Relaxed structures: P4/nmm HfSiS(001) on P4/mbm Mo3B2(100)

8 cells of HfSiS(001) on 5 of Mo3B2(100), with [100] along [01-1]; the film is strained by −0.1% and −4.4% in the plane and +2.4% along its normal. The learned potential PET-MAD placed the film on the substrate, for up to three pairs of terminations. DFT then relaxed up to 6 Å on each side of the interface, with the rest of the substrate held and the rest of the film rigid, and the same atoms of each slab alone.

The interface (40 B, 32 Hf, 60 Mo, 32 S and 32 Si atoms), relaxed in r2SCAN+rVV10:
196
Lattice="3.1421 6.0104 0 -12.5685 6.0104 0 0 0 40.32" pbc="T T F"
Mo -1.57 0.924 6.692
Mo -10.997 6.934 6.692
Mo -7.855 6.934 6.692
Mo -4.712 6.934 6.692
Mo -1.57 6.934 6.692
B -9.427 5.398 7.04
B -6.285 5.398 7.04
B -3.142 5.398 7.04
B 0 5.398 7.04
B -9.427 11.408 7.04
Mo -6.282 3.009 7.448
Mo -3.139 3.009 7.448
Mo 0.003 3.009 7.448
Mo -9.424 9.02 7.448
Mo -6.282 9.02 7.448
B 0.001 0.691 8.269
B -9.426 6.701 8.269
B -6.284 6.701 8.269
B -3.142 6.701 8.269
B 0.001 6.701 8.269
Mo -7.855 4.936 8.624
Mo -4.713 4.936 8.624
Mo -1.571 4.936 8.624
Mo 1.571 4.936 8.624
Mo -7.855 10.946 8.624
Mo -1.572 1.992 9.447
Mo -10.998 8.002 9.447
Mo -7.856 8.002 9.447
Mo -4.714 8.002 9.447
Mo -1.572 8.002 9.447
B -6.285 3.67 9.854
B -3.143 3.67 9.854
B -0.001 3.67 9.854
B -9.427 9.68 9.854
B -6.285 9.68 9.854
Mo -9.426 6.007 10.562
Mo -6.284 6.007 10.562
Mo -3.142 6.007 10.562
Mo 0 6.007 10.562
Mo -9.426 12.018 10.562
B -3.142 2.329 11.19
B 0 2.329 11.19
B -9.426 8.339 11.19
B -6.284 8.339 11.19
B -3.142 8.339 11.19
Mo -7.855 4.043 11.574
Mo -4.713 4.043 11.574
Mo -1.571 4.043 11.574
Mo 1.571 4.043 11.574
Mo -7.855 10.054 11.574
Mo -1.583 1.032 12.463
Mo -11.008 7.054 12.459
Mo -7.851 7.059 12.457
Mo -4.703 7.057 12.472
Mo -1.573 7.055 12.465
B -9.422 5.324 12.882
B -6.278 5.339 12.891
B -3.132 5.333 12.899
B -0.018 5.326 12.888
B -9.439 11.326 12.88
Mo -6.281 3.022 13.516
Mo -3.14 3.02 13.509
Mo -0.012 3.002 13.52
Mo -9.429 9.009 13.506
Mo -6.272 9.02 13.527
B -0.01 0.635 14.201
B -9.428 6.665 14.209
B -6.274 6.691 14.223
B -3.128 6.675 14.228
B -0.009 6.663 14.21
Mo -7.854 5.023 14.626
Mo -4.7 5.018 14.624
Mo 1.529 4.975 14.604
Mo -7.848 11.001 14.572
Mo -1.567 5.008 14.665
Mo -1.586 1.872 15.403
Mo -10.999 7.884 15.398
Mo -7.868 7.925 15.416
Mo -4.683 7.932 15.435
Mo -1.557 7.962 15.405
B -0.034 3.645 15.821
B -6.256 3.722 15.804
B -3.132 3.686 15.797
B -9.463 9.701 15.765
B -6.25 9.736 15.817
Mo 3.108 5.996 16.61
Mo -9.419 6.117 16.732
Mo -6.286 6.079 16.674
Mo -3.03 6.149 16.743
Mo -0.107 6.057 16.721
B 0.002 2.218 17.011
B -3.143 2.283 16.98
B -9.463 8.396 16.998
B -6.279 8.37 17.002
B -3.072 8.405 17.017
Mo -7.871 9.968 17.33
Mo -7.807 3.895 17.441
Mo 1.52 3.911 17.379
Mo -4.621 4 17.413
Mo -1.618 3.797 17.453
S -1.67 6.776 19.049
S 0.116 2.473 19.12
S -6.345 5.381 19.109
S 1.691 5.473 19.236
S -9.391 6.826 19.221
S -3.16 3.891 19.393
S -4.745 8.419 19.393
S -7.839 9.895 19.629
Hf -2.392 1.627 20.249
Hf -5.514 3.085 20.253
Hf -8.641 4.64 20.342
Hf -0.737 4.685 20.258
Hf -3.917 6.138 20.257
Hf -11.74 6.18 20.265
Hf -7.066 7.615 20.291
Hf -10.192 9.157 20.294
Si -0.778 0.903 22.38
Si -3.924 2.381 22.392
Si -1.56 3.145 22.397
Si -7.055 3.888 22.419
Si 0.799 3.898 22.402
Si -4.712 4.632 22.402
Si -10.209 5.406 22.439
Si -2.348 5.391 22.4
Si -7.84 6.14 22.44
Si 0.012 6.154 22.405
Si -5.488 6.881 22.404
Si -3.134 7.635 22.417
Si -10.99 7.661 22.421
Si -8.63 8.391 22.427
Si -9.419 10.666 22.437
Si -6.277 9.141 22.46
Hf 0.009 2.389 24.575
Hf -3.133 3.892 24.575
Hf -6.275 5.395 24.575
Hf 1.58 5.395 24.575
Hf -9.418 6.897 24.575
Hf -1.562 6.897 24.575
Hf -4.704 8.4 24.575
Hf -7.847 9.902 24.575
S -2.348 1.638 25.513
S -5.49 3.141 25.513
S -8.633 4.644 25.513
S -0.777 4.643 25.513
S -11.775 6.146 25.513
S -3.919 6.146 25.513
S -7.061 7.649 25.513
S -10.204 9.151 25.513
S 0.01 2.39 27.51
S -3.132 3.892 27.51
S -6.274 5.395 27.51
S 1.581 5.395 27.51
S -9.416 6.898 27.51
S -1.561 6.898 27.51
S -4.703 8.4 27.51
S -7.845 9.903 27.51
Hf -2.347 1.638 28.448
Hf -5.489 3.141 28.448
Hf -8.631 4.643 28.448
Hf -0.776 4.643 28.448
Hf -11.773 6.146 28.448
Hf -3.918 6.146 28.448
Hf -7.06 7.649 28.448
Hf -10.202 9.151 28.448
Si -0.776 0.89 30.583
Si -3.918 2.392 30.583
Si -1.561 3.142 30.596
Si -7.06 3.895 30.583
Si 0.795 3.895 30.583
Si -4.703 4.644 30.596
Si -10.202 5.398 30.583
Si -2.347 5.398 30.583
Si -7.845 6.147 30.596
Si 0.01 6.147 30.596
Si -5.489 6.9 30.583
Si -10.987 7.65 30.596
Si -3.132 7.65 30.596
Si -8.631 8.403 30.583
Si -6.274 9.152 30.596
Si -9.416 10.655 30.596
Hf 0.012 2.392 32.72
Hf -3.13 3.894 32.72
Hf -6.272 5.397 32.72
Hf 1.583 5.397 32.72
Hf -9.415 6.899 32.72
Hf -1.559 6.899 32.72
Hf -4.701 8.402 32.72
Hf -7.843 9.905 32.72
S -2.345 1.64 33.737
S -5.487 3.143 33.737
S -8.629 4.645 33.737
S -0.774 4.645 33.737
S -11.772 6.148 33.737
S -3.916 6.148 33.737
S -7.058 7.651 33.737
S -10.2 9.153 33.737

The strained slab of P4/nmm HfSiS(001) alone (32 Hf, 32 S and 32 Si atoms), relaxed in r2SCAN+rVV10:
96
Lattice="3.1421 6.0104 0 -12.5685 6.0104 0 0 0 28" pbc="T T F"
S 0.012 2.413 6.721
S -3.13 3.916 6.721
S -6.272 5.418 6.721
S 1.583 5.418 6.721
S -9.415 6.921 6.721
S -1.559 6.921 6.721
S -4.701 8.424 6.721
S -7.843 9.926 6.721
Hf -2.345 1.662 7.756
Hf -5.487 3.165 7.756
Hf -8.629 4.667 7.756
Hf -0.774 4.667 7.756
Hf -11.771 6.17 7.756
Hf -3.916 6.17 7.756
Hf -7.058 7.673 7.756
Hf -10.2 9.175 7.756
Si -0.774 0.91 9.896
Si -3.916 2.413 9.896
Si -1.559 3.165 9.909
Si -7.058 3.916 9.896
Si 0.797 3.916 9.896
Si -4.701 4.667 9.909
Si -10.2 5.419 9.896
Si -2.345 5.418 9.896
Si -7.843 6.17 9.909
Si 0.012 6.17 9.909
Si -5.487 6.921 9.896
Si -10.986 7.672 9.909
Si -3.13 7.672 9.909
Si -8.629 8.424 9.896
Si -6.272 9.175 9.909
Si -9.414 10.678 9.909
Hf 0.012 2.413 12.062
Hf -3.13 3.916 12.062
Hf -6.272 5.418 12.062
Hf 1.583 5.418 12.062
Hf -9.414 6.921 12.062
Hf -1.559 6.921 12.062
Hf -4.701 8.423 12.062
Hf -7.843 9.926 12.062
S -2.345 1.662 12.999
S -5.487 3.165 12.999
S -8.629 4.667 12.999
S -0.774 4.667 12.999
S -11.771 6.17 12.999
S -3.916 6.17 12.999
S -7.058 7.672 12.999
S -10.2 9.175 12.999
S 0.013 2.413 14.997
S -3.129 3.916 14.997
S -6.271 5.419 14.997
S 1.584 5.419 14.997
S -9.413 6.921 14.997
S -1.558 6.921 14.997
S -4.7 8.424 14.997
S -7.842 9.926 14.997
Hf -2.344 1.662 15.935
Hf -5.486 3.164 15.935
Hf -8.628 4.667 15.935
Hf -0.772 4.667 15.935
Hf -11.77 6.17 15.935
Hf -3.914 6.17 15.935
Hf -7.057 7.672 15.935
Hf -10.199 9.175 15.935
Si -0.773 0.913 18.07
Si -3.915 2.416 18.07
Si -1.557 3.165 18.083
Si -7.057 3.919 18.07
Si 0.798 3.919 18.07
Si -4.699 4.668 18.083
Si -10.199 5.421 18.07
Si -2.344 5.421 18.07
Si -7.842 6.171 18.083
Si 0.014 6.171 18.083
Si -5.486 6.924 18.07
Si -10.984 7.673 18.083
Si -3.128 7.673 18.083
Si -8.628 8.426 18.07
Si -6.271 9.176 18.083
Si -9.413 10.678 18.083
Hf 0.015 2.415 20.207
Hf -3.127 3.918 20.207
Hf -6.269 5.42 20.207
Hf 1.586 5.42 20.207
Hf -9.411 6.923 20.207
Hf -1.556 6.923 20.207
Hf -4.698 8.426 20.207
Hf -7.84 9.928 20.207
S -2.342 1.664 21.224
S -5.484 3.166 21.224
S -8.626 4.669 21.224
S -0.771 4.669 21.224
S -11.768 6.172 21.224
S -3.913 6.171 21.224
S -7.055 7.674 21.224
S -10.197 9.177 21.224

The interface (40 B, 32 Hf, 60 Mo, 32 S and 32 Si atoms), relaxed in r2SCAN+rVV10:
196
Lattice="3.1421 6.0104 0 -12.5685 6.0104 0 0 0 40.96" pbc="T T F"
B -3.14 2.411 6.77
B 0.002 2.411 6.77
B -9.424 8.421 6.77
B -6.282 8.421 6.77
B -3.14 8.421 6.77
Mo -7.857 3.976 7.078
Mo -4.715 3.976 7.078
Mo -1.573 3.976 7.078
Mo 1.569 3.976 7.078
Mo -7.857 9.986 7.078
Mo -1.571 1.036 7.771
Mo -10.997 7.047 7.771
Mo -7.855 7.046 7.771
Mo -4.713 7.046 7.771
Mo -1.571 7.046 7.771
B -9.425 5.343 8.185
B -6.283 5.343 8.185
B -3.141 5.343 8.185
B 0.001 5.343 8.185
B -9.425 11.354 8.185
Mo -6.286 3.031 8.924
Mo -3.144 3.031 8.924
Mo -0.001 3.031 8.924
Mo -9.428 9.041 8.924
Mo -6.286 9.041 8.924
B 0 0.703 9.486
B -9.426 6.713 9.486
B -6.284 6.713 9.486
B -3.142 6.713 9.486
B 0 6.713 9.486
Mo -7.854 5.011 9.958
Mo -4.712 5.011 9.958
Mo -1.569 5.011 9.958
Mo 1.573 5.011 9.958
Mo -7.854 11.021 9.958
Mo -1.571 1.947 10.867
Mo -10.997 7.958 10.867
Mo -7.855 7.958 10.867
Mo -4.713 7.958 10.867
Mo -1.571 7.958 10.867
B -6.284 3.688 11.215
B -3.142 3.688 11.215
B 0 3.687 11.215
B -9.426 9.698 11.215
B -6.284 9.698 11.215
Mo 0 0 11.89
Mo -9.426 6.01 11.89
Mo -6.284 6.01 11.89
Mo -3.142 6.01 11.89
Mo 0 6.01 11.89
B -3.137 2.326 12.57
B 0.003 2.329 12.577
B -9.427 8.338 12.57
B -6.286 8.335 12.566
B -3.14 8.335 12.568
Mo -7.85 4.031 12.913
Mo -4.711 4.033 12.915
Mo -1.56 4.029 12.924
Mo 1.573 4.035 12.924
Mo -7.853 10.05 12.907
Mo -1.561 1.041 13.882
Mo -4.715 7.045 13.861
Mo -10.996 7.065 13.869
Mo -7.858 7.056 13.865
Mo -1.57 7.051 13.861
B -6.293 5.348 14.189
B -3.136 5.347 14.194
B 0.006 5.347 14.213
B -9.427 5.352 14.198
B -9.415 11.364 14.205
Mo -6.29 3.01 14.893
Mo -3.124 3.012 14.898
Mo 0.004 3.028 14.927
Mo -9.419 9.037 14.895
Mo -6.281 9.03 14.877
B -6.285 6.724 15.642
B -3.155 6.714 15.616
B -9.427 6.756 15.626
B 0.023 6.753 15.604
B 0 0.764 15.667
Mo -7.859 5.011 15.92
Mo -4.74 4.971 15.897
Mo -7.841 11.029 15.938
Mo -1.581 5.019 15.972
Mo 1.601 5.026 15.975
Mo -1.583 7.946 16.8
Mo -7.836 8.038 16.812
Mo -4.735 7.982 16.806
Mo -1.566 2.049 16.928
Mo -10.977 7.988 16.881
B -3.169 3.76 17.049
B -6.269 9.8 17.025
B -6.313 3.742 17.084
B 0.022 3.785 17.089
B -9.402 9.77 17.061
Mo -0.008 5.958 17.83
Mo -6.285 5.841 17.924
Mo -3.279 5.883 17.905
Mo -9.377 6.003 17.897
Mo -9.275 11.884 17.925
S -11.064 7.439 19.515
S -1.607 2.874 19.667
S -4.664 4.551 19.66
S -6.348 8.892 19.734
S -7.867 5.886 19.826
S -3.103 7.453 19.8
S -9.507 10.445 19.866
S -0.06 5.919 20.111
Hf -0.84 0.673 20.81
Hf -3.948 2.212 20.793
Hf 0.733 3.644 20.794
Hf -7.115 3.659 20.8
Hf -10.291 5.154 20.757
Hf -2.391 5.182 20.823
Hf -5.495 6.716 20.819
Hf -8.643 8.174 20.78
Si -2.394 1.435 22.944
Si -0.03 2.171 22.939
Si -5.529 2.942 22.917
Si -3.177 3.686 22.946
Si -8.676 4.429 22.917
Si -0.815 4.42 22.946
Si -6.313 5.186 22.932
Si -11.816 5.934 22.92
Si -3.957 5.938 22.943
Si -9.467 6.675 22.911
Si -7.107 7.433 22.928
Si -4.742 8.197 22.95
Si -10.244 8.923 22.909
Si -7.89 9.682 22.935
Si 1.538 5.174 22.957
Si -1.603 6.694 22.958
Hf -1.604 2.928 25.095
Hf -4.746 4.43 25.095
Hf -7.888 5.933 25.095
Hf -0.033 5.933 25.095
Hf -11.031 7.435 25.095
Hf -3.175 7.435 25.095
Hf -6.317 8.938 25.095
Hf -9.46 10.441 25.095
S -0.819 0.674 26.033
S -3.961 2.176 26.033
S -7.103 3.679 26.033
S 0.752 3.679 26.033
S -10.246 5.182 26.033
S -2.39 5.182 26.033
S -5.532 6.684 26.033
S -8.674 8.187 26.033
S -1.603 2.928 28.03
S -4.745 4.431 28.03
S -7.887 5.933 28.03
S -0.032 5.933 28.03
S -11.029 7.436 28.03
S -3.174 7.436 28.03
S -6.316 8.938 28.03
S -9.458 10.441 28.03
Hf -0.818 0.674 28.968
Hf -3.96 2.176 28.968
Hf -7.102 3.679 28.968
Hf 0.753 3.679 28.968
Hf -10.244 5.181 28.968
Hf -2.389 5.181 28.968
Hf -5.531 6.684 28.968
Hf -8.673 8.187 28.968
Si -2.389 1.428 31.103
Si -0.032 2.177 31.116
Si -5.531 2.93 31.103
Si -3.174 3.68 31.116
Si -8.673 4.433 31.103
Si -0.818 4.433 31.103
Si -6.316 5.183 31.116
Si 1.54 5.183 31.116
Si -11.815 5.936 31.103
Si -3.96 5.936 31.103
Si -9.458 6.685 31.116
Si -1.603 6.685 31.116
Si -7.102 7.438 31.103
Si -4.745 8.188 31.116
Si -10.244 8.941 31.103
Si -7.887 9.69 31.116
Hf -1.601 2.93 33.24
Hf -4.743 4.433 33.24
Hf -7.885 5.935 33.24
Hf -0.03 5.935 33.24
Hf -11.027 7.438 33.24
Hf -3.172 7.438 33.24
Hf -6.314 8.94 33.24
Hf -9.456 10.443 33.24
S -0.816 0.676 34.257
S -3.958 2.178 34.257
S -7.1 3.681 34.257
S 0.755 3.681 34.257
S -10.242 5.183 34.257
S -2.387 5.183 34.257
S -5.529 6.686 34.257
S -8.671 8.189 34.257

The interface (40 B, 32 Hf, 60 Mo, 32 S and 32 Si atoms), relaxed in r2SCAN+rVV10:
196
Lattice="3.1421 6.0104 0 -12.5685 6.0104 0 0 0 40.32" pbc="T T F"
Mo -0.004 0.13 6.634
Mo -9.43 6.141 6.634
Mo -6.288 6.141 6.634
Mo -3.146 6.141 6.634
Mo -0.004 6.14 6.634
B -3.146 2.267 7.327
B -0.003 2.267 7.327
B -9.43 8.277 7.327
B -6.288 8.277 7.327
B -3.146 8.277 7.327
Mo -7.853 4.006 7.654
Mo -4.711 4.006 7.654
Mo -1.569 4.006 7.654
Mo 1.573 4.006 7.654
Mo -7.853 10.017 7.654
Mo -1.572 0.981 8.484
Mo -10.999 6.992 8.484
Mo -7.856 6.992 8.484
Mo -4.714 6.992 8.484
Mo -1.572 6.992 8.484
B -9.428 5.27 8.827
B -6.286 5.27 8.827
B -3.144 5.27 8.827
B -0.001 5.27 8.827
B -9.428 11.28 8.827
Mo -3.144 2.999 9.555
Mo -0.002 2.999 9.555
Mo -9.429 9.009 9.555
Mo -6.287 9.009 9.555
Mo -3.144 9.009 9.555
B 0 0.673 10.249
B -9.426 6.684 10.249
B -6.284 6.684 10.249
B -3.142 6.684 10.249
B 0 6.684 10.249
Mo -7.856 4.98 10.59
Mo -4.714 4.98 10.59
Mo -1.571 4.98 10.59
Mo 1.571 4.98 10.59
Mo -7.856 10.991 10.59
Mo -1.571 1.969 11.518
Mo -10.997 7.979 11.518
Mo -7.855 7.979 11.518
Mo -4.713 7.979 11.518
Mo -1.571 7.979 11.518
B -6.284 3.682 11.874
B -3.142 3.682 11.874
B 0 3.682 11.874
B -9.426 9.692 11.874
B -6.284 9.692 11.874
Mo 0 0 12.551
Mo -9.426 6.01 12.551
Mo -6.284 6.01 12.551
Mo -3.142 6.01 12.551
Mo 0 6.01 12.551
B -3.139 2.334 13.235
B 0.004 2.341 13.231
B -9.425 8.344 13.221
B -6.284 8.337 13.231
B -3.147 8.34 13.236
Mo -7.86 4.052 13.582
Mo -4.721 4.056 13.601
Mo -1.566 4.06 13.593
Mo 1.577 4.068 13.568
Mo -7.846 10.06 13.589
Mo -1.555 1.053 14.48
Mo -10.989 7.05 14.494
Mo -7.863 7.046 14.466
Mo -4.719 7.047 14.522
Mo -1.569 7.053 14.505
B -9.442 5.33 14.914
B -6.295 5.318 14.925
B -3.149 5.351 14.935
B 0.016 5.354 14.932
B -9.401 11.36 14.927
Mo -3.121 3.043 15.548
Mo -9.41 9.03 15.522
Mo -6.295 8.995 15.549
Mo 0.031 3.026 15.567
Mo -3.185 8.979 15.556
B 0.067 0.693 16.227
B -9.441 6.667 16.223
B -6.312 6.654 16.209
B 0.009 6.706 16.23
B -3.147 6.659 16.269
Mo -7.867 4.962 16.588
Mo -4.761 4.975 16.646
Mo -1.525 5.014 16.631
Mo 1.614 5.048 16.635
Mo -7.827 11 16.685
Mo -1.533 1.926 17.311
Mo -7.901 7.88 17.321
Mo -10.941 8.03 17.412
Mo -1.52 8.018 17.357
Mo -4.789 7.905 17.532
B -9.425 9.674 17.631
B -6.362 3.604 17.721
B 0.025 3.729 17.718
B -3.076 3.651 17.79
B -6.349 9.568 17.777
S 2.057 6.185 19.214
S -5.491 6.17 19.285
S -7.168 10.67 19.273
S -2.518 4.586 19.398
S 0.55 3.052 19.451
S -8.781 7.575 19.5
S -3.976 9.17 19.494
S -0.99 7.566 19.61
Hf -6.423 8.388 20.302
Hf -9.585 9.883 20.255
Hf -1.764 2.338 20.433
Hf -4.814 3.861 20.382
Hf -0.157 5.322 20.386
Hf -7.964 5.396 20.36
Hf -11.162 6.841 20.366
Hf -3.278 6.87 20.434
Si -0.143 1.59 22.507
Si -3.295 3.114 22.541
Si -0.927 3.847 22.537
Si -6.425 4.62 22.502
Si 1.435 4.607 22.488
Si -4.076 5.369 22.54
Si -9.568 6.112 22.495
Si -1.713 6.097 22.532
Si -7.2 6.877 22.507
Si 0.634 6.85 22.542
Si -4.86 7.626 22.506
Si -10.358 8.369 22.489
Si -8.008 9.125 22.477
Si -5.645 9.877 22.498
Si -8.792 11.359 22.487
Si -2.498 8.372 22.551
Hf 0.64 3.108 24.672
Hf -2.502 4.611 24.672
Hf -5.644 6.114 24.672
Hf 2.211 6.114 24.672
Hf -8.786 7.616 24.672
Hf -0.931 7.616 24.672
Hf -4.073 9.119 24.672
Hf -7.215 10.621 24.672
S -1.717 2.357 25.61
S -4.859 3.86 25.61
S -8.001 5.362 25.61
S -0.146 5.362 25.61
S -11.143 6.865 25.61
S -3.288 6.865 25.61
S -6.43 8.368 25.61
S -9.572 9.87 25.61
S 0.641 3.109 27.607
S -2.501 4.611 27.607
S -5.643 6.114 27.607
S 2.212 6.114 27.607
S -8.785 7.617 27.607
S -0.93 7.617 27.607
S -4.072 9.119 27.607
S -7.214 10.622 27.607
Hf -1.716 2.357 28.545
Hf -4.858 3.86 28.545
Hf -8 5.362 28.545
Hf -0.144 5.362 28.545
Hf -11.142 6.865 28.545
Hf -3.287 6.865 28.545
Hf -6.429 8.367 28.545
Hf -9.571 9.87 28.545
Si -0.145 1.609 30.68
Si -3.287 3.111 30.68
Si -0.929 3.861 30.693
Si -6.429 4.614 30.68
Si 1.426 4.614 30.68
Si -4.072 5.363 30.693
Si -9.571 6.117 30.68
Si -1.716 6.117 30.68
Si -7.214 6.866 30.693
Si 0.642 6.866 30.693
Si -4.858 7.619 30.68
Si -10.356 8.369 30.693
Si -2.501 8.369 30.693
Si -8 9.122 30.68
Si -5.643 9.871 30.693
Si -8.785 11.374 30.693
Hf 0.643 3.111 32.817
Hf -2.499 4.613 32.817
Hf -5.641 6.116 32.817
Hf 2.214 6.116 32.817
Hf -8.783 7.619 32.817
Hf -0.928 7.619 32.817
Hf -4.07 9.121 32.817
Hf -7.212 10.624 32.817
S -1.714 2.359 33.834
S -4.856 3.862 33.834
S -7.998 5.364 33.834
S -0.143 5.364 33.834
S -11.14 6.867 33.834
S -3.285 6.867 33.834
S -6.427 8.37 33.834
S -9.569 9.872 33.834
